Relaxed surfaces of SrRu2O6 (P-31m)

Miller indices refer to the conventional cell with roughly a = 5.2 Å, c = 5.2 Å. A slab's termination, or an adsorbate's site, needn't be the most stable one. Unless it was free, the lattice is the bulk crystal's, which may come from another functional.

A (10-11) slab with OH added as an adsorbate (1 H, 37 O, 12 Ru and 6 Sr atoms, net moment 1 μB), relaxed in r2SCAN with the first 36 atoms held:
56
Lattice="5.2158 0 0 0 13.8586 0 0 0 24.451" pbc="T T F"
O 2.468 2.57 6.243
O 5.076 9.499 6.242
O 1.038 0.032 6.51
O 3.646 6.961 6.51
Ru 2.564 1.074 7.082
O 0.982 6.401 7.11
Ru 5.172 8.003 7.082
O 3.59 13.33 7.11
Sr 5.203 4.006 7.638
Sr 2.595 10.936 7.639
O 4.331 1.715 7.917
O 1.723 8.645 7.917
Ru 5.207 0.043 8.069
Ru 2.599 6.972 8.069
O 3.218 5.141 8.548
O 0.61 12.07 8.548
O 1.615 1.03 8.675
O 4.223 7.959 8.675
O 0.979 4.052 9.861
O 1.929 6.728 9.917
O 3.587 10.981 9.861
O 4.537 13.657 9.917
Ru 2.606 5 10.39
Ru 5.213 11.929 10.389
O 3.601 3.345 10.742
O 0.994 10.275 10.742
Sr 2.608 1.04 10.976
Sr 0 7.97 10.976
O 4.222 5.665 11.209
O 1.614 12.594 11.209
Ru 0.002 4.01 11.562
Ru 2.61 10.94 11.561
O 0.679 2.282 12.034
O 3.286 9.211 12.034
O 1.628 4.958 12.09
O 4.236 11.887 12.09
O 1.034 7.977 13.281
O 3.667 1.1 13.355
O 4.583 3.87 13.404
O 1.998 10.782 13.387
Ru 5.209 2.078 13.867
Ru 2.654 8.985 13.89
O 3.549 7.318 14.019
O 1.117 0.451 14.184
Sr 2.585 5.075 14.311
Sr 0.008 12.015 14.271
O 1.643 2.782 14.675
O 4.272 9.559 14.842
Ru 0.079 7.958 14.868
Ru 2.587 1.14 15.17
O 1.616 8.985 15.449
O 4.24 2.02 15.49
O 3.306 13.114 15.453
O 0.192 6.471 15.723
H 3.155 12.946 16.391
O 2.113 1.14 16.809

A (10-11) slab with OH added as an adsorbate (1 H, 37 O, 12 Ru and 6 Sr atoms, net moment 1 μB), relaxed in r2SCAN with the first 36 atoms held:
56
Lattice="5.2158 0 0 0 13.8586 0 0 0 24.451" pbc="T T F"
O 2.468 2.57 6.243
O 5.076 9.499 6.242
O 1.038 0.032 6.51
O 3.646 6.961 6.51
Ru 2.564 1.074 7.082
O 0.982 6.401 7.11
Ru 5.172 8.003 7.082
O 3.59 13.33 7.11
Sr 5.203 4.006 7.638
Sr 2.595 10.936 7.639
O 4.331 1.715 7.917
O 1.723 8.645 7.917
Ru 5.207 0.043 8.069
Ru 2.599 6.972 8.069
O 3.218 5.141 8.548
O 0.61 12.07 8.548
O 1.615 1.03 8.675
O 4.223 7.959 8.675
O 0.979 4.052 9.861
O 1.929 6.728 9.917
O 3.587 10.981 9.861
O 4.537 13.657 9.917
Ru 2.606 5 10.39
Ru 5.213 11.929 10.389
O 3.601 3.345 10.742
O 0.994 10.275 10.742
Sr 2.608 1.04 10.976
Sr 0 7.97 10.976
O 4.222 5.665 11.209
O 1.614 12.594 11.209
Ru 0.002 4.01 11.562
Ru 2.61 10.94 11.561
O 0.679 2.282 12.034
O 3.286 9.211 12.034
O 1.628 4.958 12.09
O 4.236 11.887 12.09
O 3.61 1.041 13.282
O 0.972 8.189 13.333
O 4.6 3.856 13.388
O 2.029 10.824 13.416
Ru 0.014 2.04 13.883
Ru 2.661 9.002 13.875
O 0.905 0.379 14.024
Sr 2.62 4.993 14.297
O 3.51 7.346 14.268
Sr 0.019 11.948 14.301
O 4.304 9.642 14.586
O 1.63 2.619 14.844
Ru 2.656 1.019 14.874
Ru 0.12 7.922 15.085
O 0.461 6.255 15.204
O 4.185 2.064 15.439
O 1.607 8.959 15.541
O 2.746 13.4 15.74
H 3.683 8.49 16.735
O 4.638 8.332 16.801

A (10-11) slab (36 O, 12 Ru and 6 Sr atoms), relaxed in r2SCAN with the first 36 atoms held:
54
Lattice="5.2158 0 0 0 13.8586 0 0 0 24.451" pbc="T T F"
O 2.468 2.57 6.243
O 5.076 9.499 6.242
O 1.038 0.032 6.51
O 3.646 6.961 6.51
Ru 2.564 1.074 7.082
O 0.982 6.401 7.11
Ru 5.172 8.003 7.082
O 3.59 13.33 7.11
Sr 5.203 4.006 7.638
Sr 2.595 10.936 7.639
O 4.331 1.715 7.917
O 1.723 8.645 7.917
Ru 5.207 0.043 8.069
Ru 2.599 6.972 8.069
O 3.218 5.141 8.548
O 0.61 12.07 8.548
O 1.615 1.03 8.675
O 4.223 7.959 8.675
O 0.979 4.052 9.861
O 1.929 6.728 9.917
O 3.587 10.981 9.861
O 4.537 13.657 9.917
Ru 2.606 5 10.39
Ru 5.213 11.929 10.389
O 3.601 3.345 10.742
O 0.994 10.275 10.742
Sr 2.608 1.04 10.976
Sr 0 7.97 10.976
O 4.222 5.665 11.209
O 1.614 12.594 11.209
Ru 0.002 4.01 11.562
Ru 2.61 10.94 11.561
O 0.679 2.282 12.034
O 3.286 9.211 12.034
O 1.628 4.958 12.09
O 4.236 11.887 12.09
O 3.598 1.053 13.277
O 0.994 7.973 13.276
O 4.606 3.87 13.403
O 1.997 10.798 13.402
Ru 0.009 2.039 13.883
Ru 2.616 8.966 13.88
O 0.882 0.367 14.038
O 3.497 7.296 14.03
Sr 2.625 5.004 14.313
Sr 0.016 11.933 14.312
O 1.624 2.613 14.844
O 4.235 9.536 14.835
Ru 2.65 1.011 14.871
Ru 0.045 7.933 14.87
O 4.176 2.054 15.44
O 1.572 8.976 15.442
O 0.132 6.436 15.708
O 2.746 13.375 15.714

A (10-11) slab (36 O, 12 Ru and 6 Sr atoms), relaxed in HSE06+D4 with the first 36 atoms held:
54
Lattice="5.2158 0 0 0 13.8586 0 0 0 24.451" pbc="T T F"
O 2.468 2.57 6.243
O 5.076 9.499 6.242
O 1.038 0.032 6.51
O 3.646 6.961 6.51
Ru 2.564 1.074 7.082
O 0.982 6.401 7.11
Ru 5.172 8.003 7.082
O 3.59 13.33 7.11
Sr 5.203 4.006 7.638
Sr 2.595 10.936 7.639
O 4.331 1.715 7.917
O 1.723 8.645 7.917
Ru 5.207 0.043 8.069
Ru 2.599 6.972 8.069
O 3.218 5.141 8.548
O 0.61 12.07 8.548
O 1.615 1.03 8.675
O 4.223 7.959 8.675
O 0.979 4.052 9.861
O 1.929 6.728 9.917
O 3.587 10.981 9.861
O 4.537 13.657 9.917
Ru 2.606 5 10.39
Ru 5.213 11.929 10.389
O 3.601 3.345 10.742
O 0.994 10.275 10.742
Sr 2.608 1.04 10.976
Sr 0 7.97 10.976
O 4.222 5.665 11.209
O 1.614 12.594 11.209
Ru 0.002 4.01 11.562
Ru 2.61 10.94 11.561
O 0.679 2.282 12.034
O 3.286 9.211 12.034
O 1.628 4.958 12.09
O 4.236 11.887 12.09
O 3.599 1.101 13.255
O 0.991 8.03 13.255
O 4.598 3.881 13.373
O 1.99 10.81 13.373
Ru 0.002 2.064 13.868
Ru 2.61 8.993 13.868
O 0.858 0.405 14.032
O 3.466 7.334 14.032
Sr 2.653 5.037 14.276
Sr 0.045 11.967 14.276
Ru 2.625 1.097 14.821
O 1.599 2.681 14.811
Ru 0.017 8.026 14.821
O 4.206 9.61 14.811
O 4.182 2.103 15.404
O 1.574 9.032 15.404
O 0.121 6.596 15.724
O 2.728 13.525 15.724

A (10-11) slab with OH added as an adsorbate (1 H, 37 O, 12 Ru and 6 Sr atoms, net moment 1 μB), relaxed in HSE06+D4 with the first 36 atoms held:
56
Lattice="5.2158 0 0 0 13.8586 0 0 0 24.451" pbc="T T F"
O 2.468 2.57 6.243
O 5.076 9.499 6.242
O 1.038 0.032 6.51
O 3.646 6.961 6.51
Ru 2.564 1.074 7.082
O 0.982 6.401 7.11
Ru 5.172 8.003 7.082
O 3.59 13.33 7.11
Sr 5.203 4.006 7.638
Sr 2.595 10.936 7.639
O 4.331 1.715 7.917
O 1.723 8.645 7.917
Ru 5.207 0.043 8.069
Ru 2.599 6.972 8.069
O 3.218 5.141 8.548
O 0.61 12.07 8.548
O 1.615 1.03 8.675
O 4.223 7.959 8.675
O 0.979 4.052 9.861
O 1.929 6.728 9.917
O 3.587 10.981 9.861
O 4.537 13.657 9.917
Ru 2.606 5 10.39
Ru 5.213 11.929 10.389
O 3.601 3.345 10.742
O 0.994 10.275 10.742
Sr 2.608 1.04 10.976
Sr 0 7.97 10.976
O 4.222 5.665 11.209
O 1.614 12.594 11.209
Ru 0.002 4.01 11.562
Ru 2.61 10.94 11.561
O 0.679 2.282 12.034
O 3.286 9.211 12.034
O 1.628 4.958 12.09
O 4.236 11.887 12.09
O 3.598 1.083 13.266
O 0.968 8.24 13.317
O 4.586 3.872 13.359
O 2.038 10.839 13.393
Ru 5.21 2.063 13.87
Ru 2.666 9.013 13.851
O 0.866 0.412 14.031
O 3.491 7.381 14.246
Sr 2.638 5.021 14.263
Sr 0.053 11.963 14.253
O 4.295 9.663 14.55
Ru 2.616 1.109 14.83
O 1.593 2.692 14.813
Ru 0.13 7.987 15.054
O 0.419 6.343 15.179
O 4.179 2.127 15.404
O 1.614 8.977 15.521
O 2.709 13.572 15.781
H 3.714 8.587 16.7
O 4.666 8.422 16.751

A (10-11) slab with H added as an adsorbate (1 H, 36 O, 12 Ru and 6 Sr atoms, net moment 1 μB), relaxed in r2SCAN with the first 18 atoms held:
55
Lattice="5.2158 0 0 0 13.8586 0 0 0 24.451" pbc="T T F"
O 2.459 2.584 6.245
O 5.042 9.522 6.259
O 1.049 0.025 6.515
O 3.645 6.96 6.514
Ru 2.564 1.082 7.072
O 0.971 6.415 7.113
Ru 5.158 8.016 7.078
O 3.59 13.337 7.12
Sr 5.192 4.017 7.645
Sr 2.598 10.943 7.646
O 4.33 1.716 7.912
O 1.709 8.648 7.915
Ru 5.209 0.047 8.072
Ru 2.588 6.978 8.07
O 3.204 5.144 8.549
O 0.611 12.073 8.555
O 1.622 1.028 8.67
O 4.216 7.954 8.675
O 1.018 4.017 9.863
O 1.93 6.731 9.917
O 3.567 11 9.882
O 4.537 13.679 9.922
Ru 2.625 5.017 10.401
Ru 5.199 11.941 10.398
O 3.617 3.362 10.815
O 0.975 10.292 10.759
Sr 5.208 7.997 10.943
Sr 2.606 1.046 10.969
O 4.266 5.683 11.138
O 1.598 12.605 11.233
Ru 0.046 4.034 11.547
Ru 2.588 10.947 11.597
O 3.28 9.214 12.031
O 1.649 4.995 12.114
O 4.217 11.909 12.095
O 0.741 2.355 12.177
O 3.678 1.141 13.22
O 0.973 8.051 13.205
O 2.006 10.779 13.443
O 4.619 4.007 13.505
Ru 2.628 8.911 13.867
Ru 0.185 1.944 13.954
H 5.04 4.732 14.02
O 3.467 7.21 13.996
O 1.041 0.268 14.094
Sr 5.111 11.869 14.329
Sr 2.485 4.962 14.419
Ru 2.795 0.981 14.817
Ru 0.057 7.766 14.792
O 4.242 9.411 14.811
O 1.718 2.515 15.074
O 0.281 6.052 15.227
O 4.29 2.134 15.394
O 1.556 8.759 15.43
O 3.219 13.331 15.586

A (10-11) slab with H added as an adsorbate (1 H, 36 O, 12 Ru and 6 Sr atoms, net moment 1 μB), relaxed in r2SCAN with the first 18 atoms held:
55
Lattice="5.2158 0 0 0 13.8586 0 0 0 24.451" pbc="T T F"
O 2.459 2.584 6.245
O 5.042 9.522 6.259
O 1.049 0.025 6.515
O 3.645 6.96 6.514
Ru 2.564 1.082 7.072
O 0.971 6.415 7.113
Ru 5.158 8.016 7.078
O 3.59 13.337 7.12
Sr 5.192 4.017 7.645
Sr 2.598 10.943 7.646
O 4.33 1.716 7.912
O 1.709 8.648 7.915
Ru 5.209 0.047 8.072
Ru 2.588 6.978 8.07
O 3.204 5.144 8.549
O 0.611 12.073 8.555
O 1.622 1.028 8.67
O 4.216 7.954 8.675
O 0.957 4.073 9.857
O 1.914 6.739 9.917
O 3.564 10.954 9.874
O 4.521 13.65 9.909
Ru 2.588 5.011 10.386
Ru 5.191 11.916 10.382
O 3.583 3.352 10.746
O 0.965 10.261 10.741
Sr 2.609 1.021 10.989
Sr 5.203 7.979 11.014
O 4.193 5.678 11.237
O 1.584 12.581 11.225
Ru 5.201 4.02 11.56
Ru 2.58 10.918 11.577
O 0.701 2.304 12.024
O 1.602 4.987 12.081
O 3.264 9.208 12.11
O 4.195 11.904 12.069
O 3.665 1.041 13.287
O 0.893 8.108 13.348
O 4.611 3.853 13.395
O 1.956 10.805 13.415
Ru 0.066 2.055 13.878
Ru 2.545 8.98 13.937
O 0.979 0.4 13.994
Sr 0.023 12.042 14.198
Sr 2.6 4.996 14.294
O 3.508 7.355 14.35
O 1.69 2.612 14.835
Ru 2.714 1.011 14.878
O 4.195 9.744 14.926
Ru 0.108 7.703 15.031
O 4.243 2.047 15.444
O 0.559 6.077 15.436
O 1.45 8.893 15.55
O 2.815 13.376 15.727
H 3.864 9.854 15.827

A (10-11) slab with H added as an adsorbate (1 H, 36 O, 12 Ru and 6 Sr atoms, net moment 1 μB), relaxed in r2SCAN with the first 18 atoms held:
55
Lattice="5.2158 0 0 0 13.8586 0 0 0 24.451" pbc="T T F"
O 2.459 2.584 6.245
O 5.042 9.522 6.259
O 1.049 0.025 6.515
O 3.645 6.96 6.514
Ru 2.564 1.082 7.072
O 0.971 6.415 7.113
Ru 5.158 8.016 7.078
O 3.59 13.337 7.12
Sr 5.192 4.017 7.645
Sr 2.598 10.943 7.646
O 4.33 1.716 7.912
O 1.709 8.648 7.915
Ru 5.209 0.047 8.072
Ru 2.588 6.978 8.07
O 3.204 5.144 8.549
O 0.611 12.073 8.555
O 1.622 1.028 8.67
O 4.216 7.954 8.675
O 0.955 4.074 9.86
O 1.913 6.741 9.915
O 3.575 10.958 9.877
O 4.527 13.651 9.913
Ru 2.585 5.011 10.388
Ru 5.203 11.92 10.386
O 3.579 3.354 10.747
O 0.98 10.265 10.749
Sr 2.607 1.026 10.992
Sr 5.195 7.982 10.989
O 4.192 5.681 11.231
O 1.595 12.583 11.227
Ru 5.197 4.024 11.564
Ru 2.596 10.921 11.582
O 0.695 2.307 12.028
O 1.598 4.992 12.085
O 3.291 9.22 12.113
O 4.207 11.907 12.076
O 3.654 1.046 13.29
O 0.889 8.149 13.317
O 4.598 3.857 13.396
O 1.958 10.809 13.418
Ru 0.055 2.059 13.882
Ru 2.511 8.973 13.934
O 0.968 0.403 13.998
Sr 0.026 12.039 14.22
Sr 2.578 5.001 14.316
O 3.451 7.344 14.298
O 1.678 2.613 14.842
Ru 2.703 1.014 14.881
O 4.174 9.746 14.938
Ru 0.08 7.77 14.989
O 4.232 2.049 15.448
O 0.5 6.134 15.407
O 1.479 8.994 15.534
O 2.805 13.378 15.728
H 3.827 9.835 15.836

A (10-11) slab with H added as an adsorbate (1 H, 36 O, 12 Ru and 6 Sr atoms, net moment 1 μB), relaxed in r2SCAN with the first 18 atoms held:
55
Lattice="5.2158 0 0 0 13.8586 0 0 0 24.451" pbc="T T F"
O 2.459 2.584 6.245
O 5.042 9.522 6.259
O 1.049 0.025 6.515
O 3.645 6.96 6.514
Ru 2.564 1.082 7.072
O 0.971 6.415 7.113
Ru 5.158 8.016 7.078
O 3.59 13.337 7.12
Sr 5.192 4.017 7.645
Sr 2.598 10.943 7.646
O 4.33 1.716 7.912
O 1.709 8.648 7.915
Ru 5.209 0.047 8.072
Ru 2.588 6.978 8.07
O 3.204 5.144 8.549
O 0.611 12.073 8.555
O 1.622 1.028 8.67
O 4.216 7.954 8.675
O 0.977 4.053 9.872
O 1.917 6.733 9.919
O 3.565 10.982 9.877
O 4.528 13.664 9.91
Ru 2.596 5.003 10.389
Ru 5.193 11.936 10.391
O 3.602 3.356 10.751
O 0.963 10.284 10.758
Sr 2.649 1.04 10.965
Sr 5.186 7.992 10.982
O 4.224 5.672 11.221
O 1.592 12.612 11.204
Ru 5.213 4.044 11.584
Ru 2.577 10.955 11.581
O 0.744 2.29 12.053
O 1.638 4.979 12.095
O 3.237 9.226 12.067
O 4.199 11.92 12.086
O 3.668 1.186 13.267
O 0.887 8 13.307
O 4.656 3.907 13.418
O 1.938 10.827 13.412
Ru 0.174 2.036 13.837
Ru 2.513 8.984 13.901
O 0.975 0.283 14.136
O 3.391 7.314 14.065
Sr 2.661 4.98 14.298
Sr 5.066 11.929 14.342
Ru 2.69 0.991 14.816
Ru 5.152 7.956 14.904
O 4.125 9.55 14.876
O 1.689 2.579 15.008
O 1.451 9.027 15.451
O 4.32 2.083 15.574
O 3.215 13.412 15.665
O 0.009 6.485 15.781
H 4.754 1.639 16.31

A (10-11) slab (36 O, 12 Ru and 6 Sr atoms), relaxed in r2SCAN with the first 18 atoms held:
54
Lattice="5.2158 0 0 0 13.8586 0 0 0 24.451" pbc="T T F"
O 2.459 2.584 6.245
O 5.042 9.522 6.259
O 1.049 0.025 6.515
O 3.645 6.96 6.514
Ru 2.564 1.082 7.072
O 0.971 6.415 7.113
Ru 5.158 8.016 7.078
O 3.59 13.337 7.12
Sr 5.192 4.017 7.645
Sr 2.598 10.943 7.646
O 4.33 1.716 7.912
O 1.709 8.648 7.915
Ru 5.209 0.047 8.072
Ru 2.588 6.978 8.07
O 3.204 5.144 8.549
O 0.611 12.073 8.555
O 1.622 1.028 8.67
O 4.216 7.954 8.675
O 0.969 4.054 9.864
O 1.918 6.731 9.916
O 3.585 10.983 9.869
O 4.534 13.661 9.918
Ru 2.596 5.004 10.39
Ru 5.212 11.934 10.394
O 3.592 3.348 10.742
O 0.989 10.277 10.75
Sr 2.6 1.043 10.976
Sr 5.208 7.973 10.98
O 4.213 5.667 11.21
O 1.612 12.597 11.215
Ru 5.208 4.009 11.566
Ru 2.607 10.941 11.57
O 0.667 2.283 12.041
O 3.286 9.215 12.046
O 1.619 4.96 12.092
O 4.233 11.892 12.095
O 3.577 1.062 13.284
O 0.98 7.99 13.285
O 4.592 3.871 13.404
O 1.996 10.801 13.41
Ru 5.206 2.039 13.887
Ru 2.609 8.966 13.889
O 0.868 0.369 14.047
O 3.486 7.296 14.045
Sr 2.604 5.002 14.314
Sr 0.004 11.923 14.319
O 1.607 2.605 14.846
O 4.225 9.53 14.85
Ru 2.635 1.004 14.88
Ru 0.038 7.929 14.882
O 4.148 2.065 15.44
O 1.552 8.985 15.444
O 0.155 6.424 15.704
O 2.754 13.361 15.707
